Relaxed crystal structures

AgPS3 (C2/m), relaxed in r2SCAN+rVV10:
{"group": "C2/m", "cell": {"a": 11.223, "b": 6.877, "c": 6.809, "beta": 127}, "sites": [["Ag", "4g", 0, 0.2224, 0], ["P", "4i", 0.1554, 0, 0.592], ["S", "4h", 0, 0.2263, 0.5], ["S", "4i", 0.2106, 0, 0.3603], ["S", "4i", 0.3203, 0, 0.9518]]}

CoPS (P213), relaxed in r2SCAN+rVV10:
{"group": "P2_13", "cell": {"a": 5.39}, "sites": [["Co", "4a", 0.2524, 0.2524, 0.2524], ["P", "4a", 0.8649, 0.8649, 0.8649], ["S", "4a", 0.6346, 0.6346, 0.6346]]}

KBiP2S6 (P21), relaxed in r2SCAN+rVV10:
{"group": "P2_1", "cell": {"a": 6.612, "b": 7.366, "c": 9.828, "beta": 91.71}, "sites": [["K", "2a", 0.1966, 0, -0.0013], ["Bi", "2a", 0.2857, 0.7581, 0.4814], ["P", "2a", 0.1855, 0.2843, 0.3252], ["P", "2a", 0.3021, 0.5118, 0.1988], ["S", "2a", 0.0769, 0.6974, 0.7573], ["S", "2a", 0.0901, 0.7072, 0.2273], ["S", "2a", 0.1492, 0.4007, 0.5139], ["S", "2a", 0.3307, 0.4274, 0.0105], ["S", "2a", 0.4123, 0.0947, 0.3264], ["S", "2a", 0.4442, 0.0937, 0.6914]]}

TiP2S6 (Fdd2), relaxed in r2SCAN+rVV10:
{"group": "Fdd2", "cell": {"a": 7.628, "b": 11.161, "c": 21.014}, "sites": [["Ti", "8a", 0, 0, 0], ["P", "16b", 0.112, 0.0625, 0.1626], ["S", "16b", 0.0128, 0.2298, 0.1722], ["S", "16b", 0.0182, 0.2711, 0.329], ["S", "16b", 0.0184, 0.2175, 0.988]]}

SnP2S6 (R3), relaxed in r2SCAN+rVV10:
{"group": "R3", "cell": {"a": 6.017, "c": 19.484}, "sites": [["Sn", "3a", 0, 0, 0], ["P", "3a", 0, 0, 0.2757], ["P", "3a", 0, 0, 0.3896], ["S", "9b", 0.0122, 0.3393, 0.0845], ["S", "9b", 0.0132, 0.676, 0.9148]]}

RuPS (P213), relaxed in r2SCAN+rVV10:
{"group": "P2_13", "cell": {"a": 5.684}, "sites": [["Ru", "4a", 0.0063, 0.0063, 0.0063], ["P", "4a", 0.6098, 0.6098, 0.6098], ["S", "4a", 0.3885, 0.3885, 0.3885]]}
